Relaxed point defects in LiAgF4 (C2/c)

Each is one defect in a periodic cell, named by the atoms that it adds and removes. Nearby atoms may have rearranged, and its site needn't be the most stable one. Unless it was free, the lattice is the bulk crystal's, which may come from another functional.

One Ag vacancy (Ag11F48Li12, charge -3), loosely relaxed in r2SCAN+rVV10:
71
Lattice="3.7188 0 -8.9487 5.3913 8.6667 0.0045 5.3913 -8.6667 0.0045" pbc="T T T"
F 10.143 -5.134 -8.333
F 4.616 0.413 -8.33
F 10.146 0.764 -8.164
F 9.797 3.502 -8.194
F 10.154 6.447 -8.208
F 10.062 -2.253 -8.141
Li 8.456 1.82 -7.781
Li 8.814 7.818 -7.833
F 6.91 -5.03 -7.631
F 7.251 -2.272 -7.469
F 7.512 0.366 -7.487
F 12.692 0.572 -7.482
F 7.259 3.442 -7.481
F 7.224 6.544 -7.515
Li 8.722 -4.862 -7.179
Ag 11.013 -1.452 -6.678
Ag 10.738 4.34 -6.735
Li 7.636 -0.908 -6.244
F 8.846 -6.141 -5.936
F 9.111 -3.504 -5.948
F 3.712 -0.553 -5.939
F 9.06 2.315 -5.93
F 9.137 5.012 -5.9
F 9.448 -0.747 -5.789
Li 7.907 -7.596 -5.638
Li 7.546 3.735 -5.583
F 6.299 -3.527 -5.277
F 11.952 -0.612 -5.219
F 11.606 2.124 -5.25
F 6.207 5.107 -5.209
F 6.221 -0.646 -5.08
F 6.354 2.474 -5.09
Ag 4.587 -1.401 -4.452
Ag 9.98 1.464 -4.453
Ag 4.592 4.286 -4.474
F 8.071 -2.292 -3.723
F 2.95 -2.152 -3.733
F 2.77 0.589 -3.736
F 8.097 3.494 -3.662
F 8.347 -4.975 -3.588
F 8.355 0.772 -3.649
Li 6.742 1.923 -3.453
Li 6.818 -3.811 -3.419
Li 6.788 7.633 -3.374
F 5.284 -5.013 -3.035
F 5.474 -2.301 -2.981
F 10.634 -2.143 -3.035
F 10.913 0.595 -2.999
F 5.279 0.733 -2.912
F 5.444 3.526 -2.899
Ag 3.655 -4.318 -2.218
Ag 8.988 -1.459 -2.247
Ag 3.626 1.445 -2.237
F 7.362 -6.511 -1.557
F 1.807 -0.638 -1.574
F 7.168 -3.481 -1.487
F 7.121 2.292 -1.465
F 7.357 -0.769 -1.432
F 7.4 5.031 -1.429
Li 5.855 3.924 -1.096
Li 5.9 -7.701 -1.013
Li 5.824 -1.97 -1.05
F 4.295 -0.806 -0.884
F 9.937 -0.606 -0.801
F 9.679 2.117 -0.813
F 4.572 -3.491 -0.743
F 4.48 2.301 -0.737
F 4.301 5.042 -0.74
Ag 8.056 -4.377 -0.016
Ag 2.66 -1.399 -0.001
Ag 8.054 1.422 -0.01

One interstitial F atom (Ag12F49Li12, charge +1), loosely relaxed in r2SCAN+rVV10:
73
Lattice="3.7188 0 -8.9487 5.3913 8.6667 0.0045 5.3913 -8.6667 0.0045" pbc="T T T"
F 10.145 -5.047 -8.172
F 9.909 -2.296 -8.172
F 4.564 0.564 -8.18
F 10.187 0.749 -8.156
F 9.926 3.471 -8.173
F 10.153 6.471 -8.22
Li 8.615 -3.884 -7.856
Li 8.612 1.857 -7.872
Li 8.626 7.624 -7.873
F 7.069 -4.997 -7.467
F 7.303 -2.278 -7.471
F 12.45 -2.149 -7.519
F 12.731 0.595 -7.494
F 7.093 0.722 -7.474
F 7.299 3.454 -7.507
Ag 10.85 -1.425 -6.73
Ag 5.477 1.436 -6.718
Ag 10.828 4.404 -6.747
F 3.627 -0.657 -6.003
F 9.187 5.053 -5.986
F 9.027 -3.487 -5.926
F 9.239 -0.719 -5.924
F 3.854 2.128 -5.921
F 8.958 2.252 -5.937
Li 7.835 -7.849 -5.645
Li 7.66 -1.822 -5.603
Li 7.702 3.856 -5.623
F 11.48 2.052 -5.415
F 6.325 -3.387 -5.265
F 11.779 -0.571 -5.262
F 6.199 5.069 -5.299
F 6.137 -0.688 -5.205
F 6.368 2.325 -5.246
F 7.238 -5.772 -4.46
Ag 4.518 -1.449 -4.486
Ag 9.844 1.396 -4.465
Ag 4.611 4.376 -4.496
F 8.29 6.455 -3.761
F 8.048 -2.317 -3.701
F 2.723 0.49 -3.697
F 8.249 0.7 -3.683
F 8.095 3.445 -3.726
F 8.382 -4.941 -3.508
Li 6.777 7.593 -3.355
Li 6.59 -3.685 -3.323
Li 6.735 1.908 -3.349
F 5.21 -5.019 -3.043
F 5.406 -2.238 -2.962
F 10.588 -2.18 -3.038
F 10.801 0.578 -3.024
F 5.257 0.721 -2.991
F 5.52 3.527 -3.035
Ag 8.981 -1.47 -2.227
Ag 3.619 1.359 -2.213
Ag 8.976 4.329 -2.244
F 7.109 -3.478 -1.462
F 1.74 -0.625 -1.493
F 1.995 2.091 -1.48
F 7.152 2.304 -1.469
F 7.352 5.036 -1.49
F 7.377 -0.743 -1.447
Li 5.832 -7.679 -1.1
Li 5.814 -1.847 -1.078
Li 5.834 3.899 -1.092
F 4.485 -3.469 -0.779
F 9.917 -0.603 -0.783
F 9.697 2.154 -0.785
F 4.535 2.289 -0.793
F 4.262 5.012 -0.815
F 4.283 -0.703 -0.742
Ag 8.04 -4.349 -0.01
Ag 2.665 -1.452 -0.009
Ag 8.081 1.451 -0.005

One interstitial Ag atom (Ag13F48Li12, charge +3), loosely relaxed in r2SCAN+rVV10:
73
Lattice="3.7188 0 -8.9487 5.3913 8.6667 0.0045 5.3913 -8.6667 0.0045" pbc="T T T"
Ag 6.629 -1.309 -8.882
Ag 9.097 5.723 -8.912
F 9.875 3.762 -8.27
F 10.146 -2.358 -8.2
F 4.533 0.644 -8.175
F 10.197 0.816 -8.174
F 10.024 -5.115 -8.093
Li 8.599 -3.854 -7.806
F 5.032 -1.907 -7.845
Li 8.605 1.809 -7.808
F 7.262 3.471 -7.573
Li 8.572 8.102 -7.574
F 7.575 -2.164 -7.459
F 7.094 0.702 -7.475
F 7.302 6.565 -7.466
F 7.089 -5.073 -7.422
F 12.68 0.729 -7.376
Ag 10.988 -1.449 -6.713
Ag 5.492 1.441 -6.694
Ag 5.492 -4.375 -6.632
F 9.368 -0.704 -6.007
F 9.134 2.354 -5.963
F 9.25 5.096 -6.008
F 9.004 -3.413 -5.935
F 3.913 2.199 -5.9
F 3.661 -0.481 -5.822
Li 7.794 -1.768 -5.563
Li 7.696 3.9 -5.586
Li 7.717 -7.514 -5.463
F 6.489 2.272 -5.289
F 6.142 5.024 -5.302
F 6.413 -3.499 -5.216
F 6.185 -0.727 -5.203
F 11.834 -0.555 -5.237
F 6.197 -6.412 -5.065
Ag 9.911 -4.36 -4.541
Ag 9.964 1.425 -4.458
Ag 4.577 -1.442 -4.417
F 8.297 -5.056 -3.756
F 8.336 0.608 -3.847
F 8.05 -2.271 -3.723
F 2.954 -2.179 -3.676
F 2.666 0.578 -3.659
F 8.027 3.459 -3.71
Li 6.805 1.697 -3.483
Li 6.7 -4.019 -3.377
Li 6.814 7.631 -3.363
F 5.42 3.315 -3.149
F 5.105 -5.07 -2.972
F 5.483 -2.362 -3.001
F 10.627 -2.241 -3.022
F 5.243 0.638 -3.024
F 10.793 0.504 -2.949
Ag 9.031 -1.449 -2.312
Ag 3.661 1.411 -2.253
Ag 8.881 4.338 -2.23
F 7.266 2.145 -1.581
F 6.893 -3.653 -1.476
F 7.466 -0.755 -1.46
F 2.062 2.168 -1.476
F 7.176 4.977 -1.464
F 1.863 -0.595 -1.385
Li 5.962 3.421 -1.41
Li 5.955 -7.615 -1.144
Li 5.918 -1.92 -1.145
F 4.061 4.763 -1.097
F 4.476 -0.684 -0.821
F 9.747 2.052 -0.774
F 4.627 2.212 -0.777
F 4.335 -3.444 -0.738
F 10.069 -0.996 -0.663
Ag 7.857 -4.495 -0.056
Ag 8.112 1.434 0

One interstitial Ag atom (Ag13F48Li12, charge +1), relaxed in r2SCAN+rVV10:
73
Lattice="3.7188 0 -8.9487 5.3913 8.6667 0.0045 5.3913 -8.6667 0.0045" pbc="T T T"
Ag 6.595 -1.301 -8.888
Ag 8.925 5.502 -8.491
F 10.087 -2.352 -8.218
F 10.204 0.678 -8.21
F 4.514 0.759 -8.205
F 10.087 3.373 -8.166
F 10.063 -5.06 -8.054
Li 8.647 -3.772 -7.802
F 5.023 -1.786 -7.847
Li 8.694 1.789 -7.802
Li 8.643 8.092 -7.721
F 7.338 3.561 -7.611
F 7.093 0.786 -7.537
F 7.241 6.608 -7.506
F 7.241 -5.073 -7.378
F 7.525 -2.177 -7.438
F 12.701 0.703 -7.423
Ag 5.591 -4.439 -6.652
Ag 10.937 -1.431 -6.714
Ag 5.492 1.476 -6.71
F 9.304 -0.687 -5.96
F 9.294 4.977 -6.03
F 9.036 -3.385 -5.922
F 3.641 -0.518 -5.895
F 3.906 2.163 -5.862
F 9.067 2.301 -5.94
Li 7.703 3.844 -5.564
Li 7.71 -7.593 -5.513
Li 7.785 -1.788 -5.538
F 6.492 2.267 -5.279
F 6.169 5.004 -5.291
F 6.432 -3.452 -5.243
F 6.194 -0.701 -5.217
F 11.822 -0.547 -5.228
F 6.187 -6.453 -5.138
Ag 9.922 -4.344 -4.514
Ag 4.57 -1.432 -4.465
Ag 9.954 1.427 -4.452
F 8.282 -5.034 -3.763
F 8.334 0.651 -3.756
F 8.11 -2.294 -3.677
F 2.95 -2.179 -3.721
F 2.686 0.578 -3.691
F 7.99 3.477 -3.688
Li 6.788 1.74 -3.457
Li 6.71 -3.949 -3.402
Li 6.82 7.661 -3.359
F 5.417 3.319 -3.123
F 5.084 -4.997 -3.043
F 5.491 -2.316 -3.03
F 10.842 0.551 -2.972
F 5.245 0.662 -3.038
F 5.296 6.481 -3.016
Ag 9.078 -1.465 -2.24
Ag 3.651 1.402 -2.25
Ag 8.867 4.348 -2.206
F 7.189 2.138 -1.574
F 6.84 -3.675 -1.51
F 2.031 2.138 -1.485
F 7.469 -0.81 -1.421
F 1.859 -0.561 -1.418
Li 5.903 3.507 -1.363
F 7.191 4.937 -1.352
Li 5.894 -7.665 -1.154
F 4.008 4.727 -1.197
Li 5.895 -1.93 -1.143
F 4.461 -0.721 -0.863
F 9.7 2.102 -0.815
F 4.609 2.197 -0.763
F 4.353 -3.443 -0.729
F 10.05 -0.742 -0.713
Ag 7.866 -4.488 -0.113
Ag 8.091 1.4 -0.034

One interstitial Ag atom (Ag13F48Li12, charge +2, atomic moments summing to 1 μB), loosely relaxed in r2SCAN+rVV10:
73
Lattice="3.7188 0 -8.9487 5.3913 8.6667 0.0045 5.3913 -8.6667 0.0045" pbc="T T T"
Ag 6.631 -1.323 -8.88
Ag 9.111 5.743 -8.919
F 9.878 3.762 -8.272
F 10.138 -2.353 -8.209
F 4.504 0.666 -8.185
F 10.176 0.827 -8.165
F 10.042 -5.092 -8.09
Li 8.613 -3.846 -7.793
F 5.051 -1.877 -7.807
Li 8.587 1.823 -7.799
F 7.28 3.478 -7.576
Li 8.568 8.103 -7.575
F 7.582 -2.167 -7.453
F 7.08 0.716 -7.502
F 7.303 6.564 -7.485
F 7.089 -5.06 -7.443
F 12.661 0.72 -7.376
Ag 10.99 -1.46 -6.717
Ag 5.478 1.442 -6.704
Ag 5.494 -4.373 -6.642
F 9.371 -0.719 -5.994
F 9.126 2.351 -5.969
F 9.255 5.077 -5.981
F 9.014 -3.417 -5.931
F 3.896 2.19 -5.9
F 3.666 -0.475 -5.829
Li 7.802 -1.777 -5.556
Li 7.693 3.881 -5.58
Li 7.719 -7.529 -5.468
F 6.486 2.259 -5.293
F 6.155 5.011 -5.307
F 6.427 -3.521 -5.213
F 6.194 -0.743 -5.209
F 11.844 -0.575 -5.235
F 6.197 -6.423 -5.081
Ag 9.923 -4.36 -4.526
Ag 9.958 1.431 -4.46
Ag 4.577 -1.444 -4.426
F 8.327 0.62 -3.843
F 8.306 -5.048 -3.732
F 8.056 -2.262 -3.721
F 2.952 -2.162 -3.665
F 2.654 0.587 -3.661
F 8.043 3.457 -3.712
Li 6.794 1.712 -3.485
Li 6.703 -4.021 -3.382
Li 6.813 7.646 -3.374
F 5.439 3.319 -3.138
F 5.123 -5.071 -2.959
F 5.48 -2.373 -3.003
F 10.637 -2.215 -3.016
F 10.793 0.509 -2.956
F 5.237 0.654 -3.03
Ag 9.03 -1.443 -2.297
Ag 3.652 1.413 -2.25
Ag 8.894 4.334 -2.224
F 7.246 2.145 -1.577
F 6.915 -3.642 -1.482
F 7.453 -0.761 -1.455
F 2.048 2.155 -1.464
F 7.189 4.969 -1.462
F 1.86 -0.605 -1.378
Li 5.944 3.427 -1.394
Li 5.905 -1.944 -1.15
Li 5.942 -7.615 -1.149
F 4.067 4.738 -1.135
F 4.474 -0.71 -0.837
F 9.731 2.036 -0.785
F 4.621 2.202 -0.77
F 4.352 -3.455 -0.73
F 10.061 -0.951 -0.667
Ag 7.877 -4.485 -0.063
Ag 8.094 1.431 -0.001

F in place of one Li atom (Ag12F49Li11, charge -2), loosely relaxed in r2SCAN+rVV10:
72
Lattice="3.7188 0 -8.9487 5.3913 8.6667 0.0045 5.3913 -8.6667 0.0045" pbc="T T T"
Ag 6.431 -1.438 -8.932
F 10.435 -5.181 -8.342
F 9.96 -2.287 -8.179
F 4.798 -2.126 -8.157
F 4.539 0.602 -8.15
F 9.881 3.479 -8.24
F 10.171 0.809 -8.104
F 8.665 -5.4 -7.798
Li 8.638 2.004 -7.824
Li 8.636 7.645 -7.822
F 7.086 0.825 -7.56
F 7.31 -2.272 -7.468
F 12.473 -2.133 -7.497
F 12.72 0.591 -7.506
F 7.433 3.494 -7.423
F 6.864 -5.201 -7.268
Ag 10.839 -1.445 -6.719
Ag 5.485 1.472 -6.693
Ag 10.685 4.37 -6.636
F 9.209 -0.715 -5.96
F 3.583 -0.61 -5.957
F 9.042 -3.405 -5.858
F 9.025 2.319 -5.9
F 9.047 5.209 -5.844
F 3.935 2.018 -5.688
Li 7.685 -7.676 -5.616
Li 7.683 -1.97 -5.623
Li 7.698 3.926 -5.592
F 6.154 -0.715 -5.3
F 6.326 -3.412 -5.165
F 11.761 -0.587 -5.241
F 11.554 2.122 -5.178
F 6.445 2.302 -5.237
F 6.184 5.062 -5.217
Ag 4.545 -1.426 -4.486
Ag 9.939 -4.299 -4.44
Ag 9.925 1.431 -4.431
F 8.308 -4.985 -3.657
F 8.062 -2.205 -3.711
F 2.684 0.573 -3.724
F 8.287 0.733 -3.66
F 8.09 3.455 -3.7
F 2.935 -2.091 -3.628
Li 6.776 -3.799 -3.352
Li 6.774 1.912 -3.357
Li 6.777 7.699 -3.357
F 10.615 -2.094 -3.094
F 5.254 -4.99 -3.031
F 5.49 -2.201 -2.991
F 10.865 0.562 -2.976
F 5.259 0.74 -3.033
F 5.472 3.454 -3.007
Ag 3.619 -4.298 -2.26
Ag 3.62 1.438 -2.269
Ag 9.013 -1.439 -2.217
F 7.226 -3.417 -1.534
F 1.793 -0.586 -1.468
F 1.987 2.122 -1.52
F 7.104 2.289 -1.478
F 7.371 5.067 -1.503
F 7.41 -0.732 -1.384
Li 5.86 -7.698 -1.095
Li 5.87 -1.977 -1.072
Li 5.869 3.918 -1.117
F 9.615 2.007 -1.008
F 4.517 5.202 -0.88
F 4.512 -3.415 -0.834
F 4.52 2.32 -0.801
F 4.345 -0.715 -0.742
F 9.976 -0.626 -0.745
Ag 2.885 4.373 -0.069
Ag 8.057 1.454 -0.019

F in place of one Li atom (Ag12F49Li11, charge -1, atomic moments summing to 1 μB), loosely relaxed in r2SCAN+rVV10:
72
Lattice="3.7188 0 -8.9487 5.3913 8.6667 0.0045 5.3913 -8.6667 0.0045" pbc="T T T"
Ag 6.41 -1.447 -8.938
F 10.498 -5.273 -8.303
F 9.994 -2.292 -8.187
F 4.775 -2.156 -8.189
F 9.868 3.537 -8.197
F 4.543 0.584 -8.147
F 10.176 0.807 -8.123
F 8.631 -4.997 -7.836
Li 8.639 1.957 -7.826
Li 8.636 7.639 -7.824
F 7.268 -2.297 -7.462
F 12.493 -2.154 -7.466
F 12.724 0.584 -7.506
F 7.093 0.813 -7.538
F 7.447 3.547 -7.462
F 6.798 -5.307 -7.291
Ag 10.858 -1.445 -6.713
Ag 5.484 1.439 -6.682
Ag 10.718 4.357 -6.655
F 9.225 -0.7 -5.979
F 3.605 -0.616 -5.952
F 9.059 2.337 -5.913
F 9.133 5.183 -5.922
F 9.061 -3.372 -5.836
F 3.902 2.048 -5.768
Li 7.687 -7.689 -5.608
Li 7.721 -1.938 -5.639
Li 7.697 3.926 -5.573
F 6.166 -0.729 -5.279
F 6.444 2.303 -5.25
F 6.321 -3.478 -5.211
F 11.766 -0.583 -5.232
F 6.198 5.064 -5.205
F 11.572 2.127 -5.13
Ag 4.554 -1.423 -4.476
Ag 9.954 -4.292 -4.433
Ag 9.926 1.434 -4.431
F 8.316 -4.987 -3.673
F 8.053 -2.233 -3.699
F 2.942 -2.123 -3.672
F 2.704 0.56 -3.717
F 8.288 0.733 -3.694
F 8.093 3.452 -3.708
Li 6.775 1.918 -3.356
Li 6.778 7.674 -3.353
Li 6.779 -3.846 -3.345
F 5.243 -4.986 -3.021
F 5.497 -2.23 -3.001
F 10.611 -2.122 -3.039
F 10.841 0.555 -2.98
F 5.256 0.737 -3.014
F 5.471 3.45 -3.002
Ag 3.622 1.438 -2.265
Ag 8.992 4.375 -2.268
Ag 9 -1.428 -2.228
F 7.229 -3.48 -1.479
F 1.789 -0.584 -1.472
F 1.982 2.129 -1.549
F 7.113 2.298 -1.462
F 7.356 5.066 -1.508
F 7.389 -0.732 -1.421
Li 5.864 -7.697 -1.095
Li 5.832 -1.936 -1.06
Li 5.865 3.92 -1.137
F 4.486 -3.365 -0.867
F 9.65 2.045 -0.938
F 9.948 -0.62 -0.75
F 4.503 2.338 -0.791
F 4.432 5.174 -0.805
F 4.326 -0.699 -0.72
Ag 8.069 1.438 -0.024
Ag 2.854 4.364 -0.046

F in place of one Ag atom (Ag11F49Li12, charge -2), loosely relaxed in r2SCAN+rVV10:
72
Lattice="3.7188 0 -8.9487 5.3913 8.6667 0.0045 5.3913 -8.6667 0.0045" pbc="T T T"
Ag 11.789 -4.343 -8.94
Ag 6.352 -1.378 -8.889
F 4.357 0.323 -8.479
F 10.136 -5.012 -8.264
F 9.949 -2.257 -8.164
F 10.091 0.74 -8.152
F 9.965 3.482 -8.192
F 10.149 6.408 -8.217
Li 8.685 7.679 -7.868
Li 8.659 -3.872 -7.837
Li 8.329 1.826 -7.706
F 7.116 -5.021 -7.485
F 12.491 -2.114 -7.495
F 12.627 0.604 -7.463
F 7.259 -2.249 -7.402
F 6.872 0.707 -7.425
F 7.324 3.541 -7.447
Ag 10.878 -1.424 -6.694
F 5.448 1.402 -6.666
Ag 10.869 4.325 -6.716
F 9.116 -3.54 -6.004
F 3.614 -0.67 -5.967
F 9.249 -0.759 -5.89
F 4.095 2.073 -5.935
F 9.107 2.292 -5.946
F 9.239 5.014 -5.938
Li 7.914 -7.662 -5.669
Li 7.663 3.896 -5.552
Li 7.669 -1.844 -5.547
F 6.249 -6.524 -5.246
F 6.382 -3.511 -5.233
F 11.799 -0.573 -5.225
F 6.214 5.175 -5.168
F 6.192 -0.753 -5.118
F 6.586 2.599 -4.951
Ag 4.534 -1.438 -4.458
Ag 10.011 1.458 -4.459
Ag 4.622 4.274 -4.517
F 8.354 -5.139 -3.851
F 8.036 -2.398 -3.767
F 2.762 0.601 -3.748
F 8.402 0.737 -3.665
F 8.285 6.493 -3.746
F 8.14 3.51 -3.609
Li 6.837 -3.94 -3.369
Li 6.777 1.845 -3.369
Li 6.74 7.6 -3.362
F 10.592 -2.153 -3.06
F 5.32 -5.039 -2.99
F 5.421 -2.283 -2.958
F 10.931 0.615 -2.992
F 5.254 0.692 -2.895
F 5.382 3.535 -2.888
Ag 8.931 -1.48 -2.268
Ag 3.689 -4.298 -2.18
Ag 3.616 1.443 -2.229
F 7.364 -6.459 -1.568
F 1.862 -0.649 -1.565
F 7.184 -3.493 -1.491
F 7.307 -0.744 -1.454
F 7.065 2.266 -1.466
F 7.417 5.044 -1.406
Li 5.824 -7.594 -1.103
Li 5.791 -1.84 -1.086
Li 5.877 3.952 -1.089
F 9.887 -0.622 -0.85
F 9.593 2.157 -0.807
F 4.58 -3.386 -0.686
F 4.456 2.28 -0.7
F 4.32 5.049 -0.725
F 4.291 -0.656 -0.631
Ag 7.993 1.431 0.004

Li in place of one F atom (Ag12F47Li13, charge +2), loosely relaxed in r2SCAN+rVV10:
72
Lattice="3.7188 0 -8.9487 5.3913 8.6667 0.0045 5.3913 -8.6667 0.0045" pbc="T T T"
F 10.183 6.356 -8.436
F 10.101 -5.079 -8.282
F 9.805 -2.322 -8.227
F 10.842 0.552 -8.169
F 4.234 0.758 -8.207
F 9.886 3.425 -8.163
Li 8.587 -3.932 -7.922
Li 8.507 1.835 -7.809
F 7.102 -5.213 -7.575
F 6.831 0.807 -7.581
F 7.257 -2.409 -7.536
F 12.325 -2.24 -7.531
F 7.248 3.445 -7.489
Li 8.74 6.545 -7.362
Ag 10.728 -1.505 -6.761
Ag 5.238 1.504 -6.756
Ag 10.908 4.239 -6.779
F 3.601 -0.751 -6.084
F 9.134 -0.688 -6.059
F 9.279 5.084 -6.09
F 8.97 2.22 -5.951
Li 7.663 -8.109 -5.854
F 8.924 -6.591 -5.943
F 9.138 -3.471 -5.931
Li 7.683 -1.93 -5.673
Li 7.694 3.832 -5.635
F 6.164 -0.784 -5.376
F 11.562 1.915 -5.43
F 6.519 -3.641 -5.318
F 11.733 -0.7 -5.313
F 6.195 2.318 -5.276
F 6.282 5.103 -5.175
Li 7.614 -6.162 -4.513
Ag 4.573 -1.42 -4.526
Ag 9.916 1.351 -4.509
Ag 4.659 4.444 -4.408
F 8.188 -2.239 -3.754
F 2.738 0.811 -3.792
F 8.122 3.469 -3.803
F 2.965 -2.056 -3.703
F 8.394 -4.855 -3.58
F 8.314 0.769 -3.635
Li 6.794 1.983 -3.36
Li 6.783 -3.669 -3.327
Li 6.717 7.548 -3.339
F 5.315 -4.954 -3.206
F 5.524 -2.205 -3.057
F 10.895 0.472 -3.096
F 5.331 0.712 -3.008
F 5.535 3.54 -2.944
F 5.231 6.484 -2.753
Ag 3.672 -4.29 -2.383
Ag 8.946 -1.439 -2.167
Ag 3.736 1.426 -2.218
F 7.271 -0.685 -1.629
F 7.455 5.109 -1.619
F 7.194 -3.393 -1.471
F 1.818 -0.514 -1.492
F 2.125 2.211 -1.51
F 9.842 2.082 -1.385
F 7.26 2.495 -1.352
Li 6.065 -7.616 -1.178
Li 5.793 -1.862 -1.145
Li 5.926 4.008 -1.058
F 4.565 -3.456 -0.892
F 4.338 -0.656 -0.664
F 4.682 2.187 -0.737
F 4.308 5.055 -0.652
F 9.627 -0.492 -0.534
Ag 8.438 1.254 -0.41
Ag 2.704 -1.463 -0.053
Ag 8.038 -4.347 -0.015

Li in place of one F atom (Ag12F47Li13, charge +1, atomic moments summing to 1 μB), loosely relaxed in r2SCAN+rVV10:
72
Lattice="3.7188 0 -8.9487 5.3913 8.6667 0.0045 5.3913 -8.6667 0.0045" pbc="T T T"
Ag 6.409 4.313 -8.945
F 10.218 6.32 -8.457
F 10.169 -5.051 -8.171
F 9.784 -2.292 -8.218
F 4.42 0.573 -8.191
F 9.959 3.426 -8.238
F 10.482 0.696 -7.957
Li 8.619 -3.936 -7.931
Li 8.779 1.662 -7.87
F 12.313 -2.136 -7.604
F 7.114 -5.211 -7.476
F 7.254 -2.409 -7.543
F 6.971 0.745 -7.515
F 7.321 3.429 -7.504
Li 8.733 6.667 -7.506
Ag 10.718 -1.472 -6.764
Ag 5.345 1.438 -6.761
Ag 10.881 4.264 -6.795
F 9.235 5.124 -6.178
F 3.597 -0.778 -6.063
F 8.985 -6.664 -6.009
F 9.128 -0.745 -5.966
F 8.992 2.245 -5.991
F 9.062 -3.476 -5.948
Li 7.699 -8.147 -5.708
Li 7.693 3.823 -5.663
Li 7.685 -1.977 -5.629
F 6.156 -0.829 -5.358
F 11.565 1.933 -5.444
F 6.443 -3.645 -5.282
F 11.729 -0.7 -5.293
F 6.238 2.322 -5.288
F 6.27 5.098 -5.268
Li 7.683 -6.009 -4.771
Ag 4.561 -1.454 -4.507
Ag 9.91 1.378 -4.533
Ag 4.65 4.462 -4.441
F 2.637 0.899 -3.831
F 8.187 3.481 -3.842
F 8.089 -2.234 -3.711
F 2.939 -2.046 -3.684
F 8.295 0.759 -3.718
F 8.389 -4.867 -3.592
Li 6.787 1.942 -3.353
Li 6.785 -3.691 -3.264
Li 6.686 7.587 -3.331
F 5.343 -4.991 -3.164
F 10.849 0.532 -3.073
F 5.215 0.74 -3.099
F 5.495 -2.216 -3.011
F 5.564 3.562 -3.015
F 10.588 -2.161 -2.876
Ag 3.69 -4.363 -2.339
Ag 8.949 -1.391 -2.18
Ag 3.649 1.451 -2.239
F 7.16 2.418 -1.584
F 7.473 5.068 -1.607
F 7.316 -0.637 -1.499
F 1.837 -0.53 -1.532
F 7.197 -3.4 -1.426
F 2.056 2.182 -1.449
Li 5.893 -7.652 -1.149
Li 5.836 -1.83 -1.122
Li 5.971 3.888 -1.144
F 4.484 -6.43 -1.023
F 4.565 -3.481 -0.859
F 4.613 2.178 -0.752
F 4.347 -0.656 -0.698
F 9.791 -0.518 -0.674
F 4.345 5.013 -0.691
Ag 2.719 -1.474 -0.085
Ag 8.289 1.425 -0.117

Li in place of one Ag atom (Ag11F48Li13, charge -2), loosely relaxed in r2SCAN+rVV10:
72
Lattice="3.7188 0 -8.9487 5.3913 8.6667 0.0045 5.3913 -8.6667 0.0045" pbc="T T T"
Ag 6.428 -1.341 -8.853
F 10.177 -5.05 -8.197
F 10.017 -2.315 -8.163
F 4.547 0.552 -8.173
F 10.144 0.706 -8.191
F 9.941 3.477 -8.196
F 4.821 -2.132 -8.115
Li 8.645 -3.961 -7.785
Li 8.428 1.652 -7.752
Li 8.771 7.838 -7.802
F 7.059 -5.028 -7.49
F 7.365 -2.311 -7.452
F 12.566 -2.112 -7.479
F 12.655 0.619 -7.452
F 7.32 3.406 -7.511
F 7.087 0.524 -7.414
Ag 10.934 -1.459 -6.688
Ag 10.822 4.337 -6.714
Li 5.501 1.366 -6.645
F 8.985 -3.489 -5.954
F 9.104 2.259 -5.956
F 9.31 -0.76 -5.906
F 3.621 -0.553 -5.906
F 3.911 2.281 -5.923
F 9.182 4.99 -5.935
Li 7.913 -7.46 -5.636
Li 7.695 -1.775 -5.638
Li 7.578 3.679 -5.614
F 6.139 4.979 -5.314
F 6.218 -6.5 -5.213
F 6.333 -3.457 -5.244
F 6.141 -0.71 -5.234
F 11.816 -0.603 -5.205
F 6.453 2.28 -5.218
Ag 4.529 4.206 -4.561
Ag 4.537 -1.42 -4.454
Ag 9.992 1.439 -4.447
F 8.284 -5.036 -3.686
F 8.081 -2.282 -3.732
F 2.91 -2.133 -3.662
F 2.706 0.609 -3.714
F 8.372 0.719 -3.677
F 8.098 3.477 -3.678
Li 6.74 1.873 -3.499
Li 6.785 -3.843 -3.371
Li 6.793 7.707 -3.319
F 5.256 -5.01 -3.015
F 5.467 -2.296 -2.982
F 10.645 -2.131 -3.029
F 10.897 0.619 -2.955
F 5.247 0.686 -2.953
F 5.426 3.432 -3.013
Ag 3.623 -4.33 -2.22
Ag 9.014 -1.454 -2.241
Ag 3.619 1.433 -2.231
F 7.171 -3.476 -1.475
F 1.815 -0.57 -1.454
F 1.998 2.179 -1.5
F 7.128 2.255 -1.498
F 7.384 -0.765 -1.448
F 7.375 5 -1.429
Li 5.848 -1.923 -1.092
Li 5.841 3.823 -1.135
Li 5.905 -7.659 -0.927
F 4.344 -0.738 -0.759
F 9.934 -0.608 -0.774
F 9.659 2.156 -0.777
F 4.329 4.989 -0.794
F 4.546 -3.481 -0.737
F 4.536 2.248 -0.739
Ag 8.042 1.439 -0.002
Ag 2.692 4.293 -0.01
